Relaxed structures from a DFT study of an O vacancy holding one H in amorphous Ga-Zn oxide (Ga:Zn = 1:1)

They can include metastable forms and reference structures, such as a clean host or a free molecule. Learned potentials proposed many of the starting structures, and made any amorphous part.

A periodic cell (Ga36HO89Zn36, charge +1), relaxed in HSE06:
162
Lattice="12.6629 0 0 0 12.6629 0 0 0 12.6629" pbc="T T T"
O 6.557 1.387 0.044
Zn 4.058 6.524 0.034
O 12.07 12.052 0.056
Ga 1.313 5.083 0.204
O 0.915 6.885 0.245
O 9.287 0.74 0.32
Ga 0.581 10.649 0.317
Zn 7.778 12.242 0.303
Zn 2.449 0.58 0.454
Ga 3.563 9.96 0.453
O 2.286 11.262 0.549
O 3.745 2.018 0.632
H 6.382 1.607 0.979
Ga 10.857 0.344 1.11
Ga 12.283 7.856 1.107
O 11.815 1.974 1.171
O 8.087 3.501 1.357
O 8.741 6.23 1.396
Ga 6.86 6.248 1.526
Ga 9.556 4.514 1.62
Ga 7.675 9.391 1.58
O 0.699 4.154 1.701
O 0.389 9.448 1.685
O 7.122 11.121 1.698
O 4.068 6.499 2.066
O 6.519 8.012 2.125
O 3.727 9.341 2.13
O 1.584 0.891 2.179
Ga 4.521 2.266 2.35
Ga 0.542 2.395 2.357
O 11.514 6.827 2.361
O 9.292 9.132 2.511
Zn 6.84 2.917 2.644
O 10.475 12.168 2.689
Ga 4.792 8.037 2.816
O 4.432 0.439 2.865
O 6.235 5.234 3.016
Zn 9.774 7.247 3.032
Zn 1.843 9.436 2.998
O 10.59 4.182 3.053
Zn 12.306 5.192 3.068
Zn 6.192 12.177 3.144
O 3.299 3.476 3.165
Ga 4.255 5.058 3.215
Ga 2.716 0.097 3.407
Ga 10.109 10.482 3.462
O 7.395 1.072 3.632
Zn 9.174 0.379 3.923
O 2.534 10.983 3.933
O 0.247 2.566 4.147
O 8.729 6.371 4.334
O 1.324 8.18 4.368
O 7.965 3.502 4.602
Ga 7.364 5.244 4.553
O 4.786 8.314 4.617
O 11.5 10.022 4.552
O 6.01 10.96 4.605
Zn 9.993 3.362 4.711
Zn 1.884 3.555 4.71
O 8.914 11.218 4.672
O 0.679 5.29 4.812
Zn 4.259 10.304 4.847
O 3.754 5.538 4.896
O 2.369 0.739 5.08
Ga 12.391 8.531 5.149
Ga 6.983 2.013 5.236
Zn 2.223 6.66 5.164
Zn 12.36 1.196 5.317
O 10.282 1.394 5.324
O 11.128 7.202 5.304
O 5.324 2.654 5.447
Ga 7.496 10.507 5.595
Zn 1.827 11.577 5.714
O 7.667 8.65 5.792
Zn 9.186 7.387 5.926
Ga 6.045 7.727 5.856
Zn 3.874 1.48 5.988
Ga 11.968 5.673 5.983
O 6.487 5.922 6.015
Zn 4.469 4.32 6.235
O 10.749 4.324 6.235
O 0.105 12.238 6.265
O 2.707 3.199 6.442
Zn 11.409 10.785 6.403
O 7.661 0.906 6.535
O 3.229 10.477 6.533
Ga 9.48 0.655 6.871
O 12.474 9.137 6.953
O 4.649 0.163 7.149
O 2.293 7.164 7.064
O 7.168 10.984 7.337
Zn 3.315 8.724 7.397
O 10.04 11.643 7.35
O 5.287 8.185 7.463
O 9.286 6.566 7.735
Ga 6.376 12.622 7.745
Ga 9.874 4.787 7.775
O 12.154 6.13 7.754
O 8.335 3.838 7.857
Zn 6.894 5.078 7.867
O 0.28 2.106 8.015
Ga 1.84 3.059 8.03
O 5.106 4.353 8.02
Zn 0.548 0.117 8.083
Ga 3.73 11.389 8.11
Ga 12.362 7.888 8.281
Zn 6.518 9.518 8.514
O 9.753 1.323 8.602
Ga 2.206 6.345 8.654
O 2.359 12.464 8.716
Zn 5.143 2.662 8.898
O 1.596 4.633 8.936
O 6.508 1.312 9.043
Zn 5.226 6.853 8.963
Zn 8.13 2.341 9.089
Zn 11.36 2.286 9.128
O 3.094 9.718 9.085
O 5.35 11.247 9.087
Zn 10.279 11.853 9.24
O 3.117 2.529 9.324
Ga 9.327 7.521 9.297
O 10.746 4.317 9.43
O 11.001 8.375 9.45
O 6.862 6.039 9.644
O 8.087 8.793 9.56
O 12.155 12.226 9.557
Zn 12.559 5.176 9.722
O 0.854 7.222 9.652
O 3.614 6.292 9.784
Ga 2.775 0.89 10.087
O 5.602 8.481 10.114
Zn 3.368 4.41 10.434
Ga 4.059 9.253 10.521
O 10.113 10.752 10.806
Ga 5.569 11.839 10.798
O 5.146 3.465 10.867
O 8.191 3.478 10.872
Ga 9.607 4.658 10.892
O 9.316 6.455 10.864
O 4.388 0.591 10.97
O 11.457 1.876 11.048
Zn 6.559 4.742 11.033
Ga 11.322 9.416 10.991
Zn 8.317 10.107 10.985
Ga 12.464 0.329 11.143
Zn 6.946 7.57 11.113
O 7.305 11.71 11.195
O 1.534 0.889 11.415
Zn 1.42 7.976 11.351
O 0.438 9.707 11.393
O 0.241 4.344 11.541
O 4.649 10.553 11.781
Ga 4.95 2.052 11.966
O 3.262 8.378 12.027
Ga 11.814 3.114 12.345
O 3.008 4.994 12.262
Zn 8.429 2.367 12.479
O 6.118 6.152 12.494
O 11.021 8.369 12.509
O 7.957 8.768 12.483
O 10.328 4.224 12.568
Zn 9.405 7.409 12.61

A periodic cell (Ga36HO89Zn36, charge +1), relaxed in r2SCAN:
162
Lattice="12.6629 0 0 0 12.6629 0 0 0 12.6629" pbc="T T T"
O 12.106 12.033 0.044
Zn 4.035 6.593 0.056
Ga 1.346 5.064 0.243
O 0.78 6.808 0.152
Ga 0.672 10.615 0.263
Zn 2.268 0.708 0.423
O 9.278 0.863 0.435
O 6.63 1.502 0.42
Zn 7.699 12.377 0.38
O 3.708 2.072 0.566
O 2.237 11.459 0.702
Ga 3.972 10.78 0.848
Ga 12.242 7.869 1.039
Ga 10.872 0.316 1.093
O 11.935 1.915 1.161
O 8.057 3.665 1.262
O 8.775 6.266 1.366
H 4.864 11.932 1.418
Ga 6.889 6.221 1.524
Ga 9.614 4.563 1.584
O 0.405 9.428 1.631
Ga 7.723 9.38 1.571
O 0.724 4.203 1.775
O 7.257 11.125 1.753
O 3.719 9.394 2.02
O 4.022 6.602 2.095
O 6.558 8.01 2.138
Zn 7.359 2.26 2.201
O 1.875 1.264 2.337
O 11.48 6.832 2.296
Ga 3.684 2.182 2.36
Ga 0.418 2.515 2.504
O 9.338 9.1 2.49
O 10.467 12.153 2.662
Ga 4.811 8.147 2.751
Zn 1.898 9.41 2.877
O 10.664 4.109 2.99
O 6.203 5.204 2.988
Zn 6.073 12.13 3.035
Zn 12.309 5.282 3.051
Zn 9.782 7.252 3.064
O 4.386 0.723 3.242
O 3.297 3.705 3.182
Ga 4.31 5.233 3.278
Ga 10.105 10.475 3.433
Ga 2.679 0.07 3.617
O 7.331 1.005 3.565
Zn 9.194 0.343 3.947
O 2.513 10.955 3.956
O 0.327 2.671 4.306
O 8.72 6.301 4.298
O 1.342 8.289 4.354
Ga 7.372 5.139 4.498
O 11.516 10.096 4.529
O 5.946 10.931 4.51
O 8.047 3.444 4.619
O 4.713 8.277 4.59
O 8.877 11.184 4.635
Zn 10.062 3.298 4.7
Zn 1.935 3.854 4.79
O 0.693 5.45 4.772
Zn 4.248 10.244 4.92
O 3.682 5.543 4.976
Ga 12.376 8.585 5.106
Ga 6.971 2.04 5.181
Zn 2.281 6.836 5.17
O 11.067 7.274 5.154
O 2.238 0.667 5.285
O 10.21 1.383 5.27
O 5.313 2.701 5.357
Ga 7.436 10.477 5.524
Zn 0.259 1.317 5.659
O 7.593 8.613 5.69
Ga 5.991 7.664 5.821
Zn 1.727 11.346 5.784
Ga 11.92 5.751 5.879
O 6.445 5.851 5.945
Zn 9.12 7.378 5.871
Zn 3.891 1.506 5.981
O 10.777 4.353 6.16
Zn 4.596 4.353 6.264
O 2.778 3.193 6.436
Zn 11.322 10.794 6.393
O 0.103 12.139 6.358
O 7.622 0.882 6.463
O 3.227 10.421 6.576
Ga 9.467 0.672 6.814
O 12.438 9.142 6.927
O 4.646 0.145 7.092
O 2.176 7.225 7.088
O 7.074 10.927 7.263
O 9.941 11.63 7.333
O 5.249 8.104 7.45
Zn 3.301 8.693 7.532
O 11.813 6.209 7.664
O 9.114 6.629 7.71
Ga 6.378 12.617 7.708
O 0.315 1.973 7.822
Ga 10.041 4.944 7.76
O 8.496 3.945 7.894
Zn 7.045 5.18 7.882
Ga 1.85 3.022 7.996
O 5.283 4.342 8.025
Ga 3.745 11.399 8.133
Zn 0.618 12.621 8.157
Ga 12.281 7.89 8.261
Zn 6.44 9.503 8.518
O 9.783 1.323 8.554
O 1.248 4.618 8.577
Ga 2.122 6.218 8.58
O 2.44 12.545 8.774
O 6.569 1.325 9
Zn 11.402 2.295 9.021
Zn 8.168 2.398 8.99
Zn 5.24 2.709 8.971
Zn 5.162 6.789 8.992
O 3.093 9.775 9.134
O 5.389 11.302 9.076
Zn 10.233 11.882 9.205
Ga 9.267 7.586 9.28
O 3.107 2.658 9.384
O 10.841 4.298 9.436
O 10.944 8.474 9.415
O 0.748 7.097 9.612
O 8.026 8.857 9.595
O 12.147 12.115 9.558
O 3.547 6.028 9.656
O 6.854 6.098 9.691
Zn 12.58 5.159 9.873
Ga 2.857 0.983 10.143
O 5.493 8.482 10.083
Zn 3.48 4.326 10.614
Ga 3.939 9.21 10.652
O 8.212 3.507 10.816
Ga 9.65 4.661 10.848
O 9.394 6.465 10.81
O 10.085 10.845 10.82
Ga 5.544 11.809 10.813
O 4.458 0.643 11.035
O 11.443 1.848 10.978
O 5.254 3.404 10.96
Ga 11.309 9.5 10.963
Zn 8.299 10.179 11.017
Ga 12.439 0.292 11.107
Zn 6.589 4.783 11.063
Zn 6.859 7.645 11.125
Zn 1.384 7.908 11.293
O 0.459 9.701 11.335
O 7.271 11.771 11.28
O 1.493 0.956 11.365
O 0.387 4.205 11.553
O 4.547 10.569 11.779
O 3.182 8.119 11.887
Ga 5.162 1.997 12.13
Ga 11.844 3.05 12.307
Zn 8.394 2.398 12.37
O 3.072 4.949 12.39
O 10.398 4.218 12.533
O 6.114 6.171 12.505
Zn 9.392 7.425 12.549
O 10.979 8.448 12.474
O 7.937 8.786 12.458

A periodic cell (Ga36HO89Zn36, charge +1), relaxed in HSE06:
162
Lattice="12.6629 0 0 0 12.6629 0 0 0 12.6629" pbc="T T T"
O 12.103 12.04 0.047
Zn 4.026 6.587 0.056
Ga 1.335 5.069 0.244
O 0.784 6.816 0.168
Ga 0.661 10.62 0.27
Zn 2.282 0.699 0.416
O 9.283 0.854 0.422
O 6.627 1.506 0.412
Zn 7.695 12.38 0.369
O 3.716 2.067 0.56
O 2.229 11.453 0.705
Ga 3.959 10.767 0.847
Ga 12.24 7.871 1.045
Ga 10.869 0.319 1.096
O 11.931 1.917 1.165
O 8.057 3.656 1.271
O 8.768 6.259 1.368
H 4.853 11.922 1.413
Ga 6.884 6.232 1.522
Ga 9.603 4.56 1.587
O 0.399 9.431 1.631
Ga 7.725 9.385 1.566
O 7.252 11.124 1.744
O 0.721 4.2 1.773
O 3.713 9.382 2.018
O 4.037 6.6 2.092
O 6.555 8.02 2.126
Zn 7.327 2.252 2.187
O 1.88 1.262 2.326
Ga 3.68 2.181 2.348
O 11.48 6.84 2.302
Ga 0.427 2.512 2.497
O 9.333 9.11 2.49
Ga 4.814 8.146 2.747
O 10.464 12.151 2.658
Zn 1.89 9.404 2.882
O 10.649 4.118 2.993
O 6.204 5.218 2.988
Zn 12.298 5.279 3.048
Zn 9.774 7.256 3.056
Zn 6.095 12.125 3.05
O 4.385 0.722 3.214
O 3.31 3.705 3.163
Ga 4.313 5.233 3.273
Ga 10.103 10.478 3.434
Ga 2.691 0.064 3.595
O 7.335 1.018 3.569
O 2.523 10.956 3.943
Zn 9.195 0.341 3.951
O 0.345 2.659 4.294
O 8.71 6.322 4.3
O 1.33 8.288 4.363
Ga 7.368 5.156 4.498
O 11.506 10.091 4.532
O 5.951 10.943 4.531
O 8.033 3.463 4.633
O 4.737 8.28 4.581
O 8.871 11.182 4.63
Zn 10.045 3.31 4.711
Zn 1.94 3.858 4.778
O 0.678 5.445 4.778
Zn 4.254 10.236 4.915
O 3.668 5.533 4.962
Ga 12.366 8.585 5.114
Ga 6.975 2.047 5.181
Zn 2.255 6.82 5.181
O 11.069 7.273 5.17
O 2.256 0.66 5.261
O 10.184 1.393 5.271
O 5.311 2.689 5.338
Ga 7.44 10.485 5.537
Zn 0.304 1.322 5.667
O 7.595 8.625 5.711
Ga 5.999 7.673 5.826
Zn 1.75 11.351 5.769
Ga 11.913 5.753 5.888
O 6.446 5.865 5.943
Zn 9.118 7.381 5.881
Zn 3.898 1.498 5.973
Zn 4.584 4.333 6.25
O 10.768 4.363 6.168
O 2.764 3.181 6.431
Zn 11.343 10.808 6.391
O 0.132 12.139 6.362
O 7.619 0.896 6.467
O 3.242 10.43 6.575
Ga 9.461 0.676 6.814
O 12.429 9.134 6.933
O 4.646 0.157 7.113
O 2.191 7.222 7.094
O 7.087 10.946 7.271
O 9.955 11.643 7.324
O 5.254 8.117 7.45
Zn 3.304 8.701 7.524
O 11.842 6.201 7.67
O 9.148 6.633 7.717
Ga 6.379 12.625 7.711
O 0.327 1.977 7.825
Ga 10.032 4.94 7.765
O 8.492 3.95 7.905
Zn 7.023 5.155 7.88
Ga 1.857 3.025 8
O 5.278 4.308 8.004
Ga 3.75 11.397 8.136
Zn 0.627 12.623 8.165
Ga 12.279 7.884 8.265
O 9.786 1.327 8.548
Zn 6.45 9.509 8.517
O 1.271 4.615 8.603
Ga 2.119 6.224 8.585
O 2.445 12.533 8.784
O 6.576 1.323 8.999
Zn 11.405 2.288 9.024
Zn 8.175 2.395 8.995
Zn 5.231 2.693 8.976
Zn 5.163 6.815 9
O 3.1 9.773 9.131
O 5.387 11.298 9.076
Zn 10.243 11.886 9.199
Ga 9.271 7.58 9.287
O 3.104 2.644 9.383
O 10.834 4.304 9.437
O 10.95 8.455 9.428
O 3.556 6.025 9.636
O 0.753 7.103 9.612
O 8.03 8.847 9.595
O 12.146 12.141 9.564
O 6.84 6.091 9.68
Zn 12.578 5.16 9.865
Ga 2.859 0.976 10.142
O 5.499 8.495 10.092
Zn 3.483 4.332 10.605
Ga 3.94 9.212 10.647
O 8.215 3.508 10.821
Ga 9.648 4.659 10.848
O 9.376 6.457 10.815
O 10.088 10.827 10.803
Ga 5.535 11.799 10.811
O 4.462 0.641 11.029
O 11.459 1.856 10.984
O 5.25 3.403 10.961
Ga 11.307 9.488 10.967
Zn 8.302 10.17 11.016
Ga 12.444 0.3 11.116
Zn 6.59 4.781 11.06
Zn 6.861 7.639 11.121
Zn 1.378 7.913 11.302
O 0.448 9.704 11.348
O 7.255 11.748 11.285
O 1.5 0.947 11.363
O 0.358 4.224 11.567
O 4.522 10.576 11.774
O 3.185 8.111 11.867
Ga 5.161 1.995 12.12
Ga 11.835 3.055 12.315
Zn 8.4 2.404 12.381
O 3.052 4.953 12.379
O 10.381 4.209 12.536
O 6.118 6.169 12.505
O 10.982 8.436 12.474
O 7.943 8.782 12.462
Zn 9.392 7.42 12.551
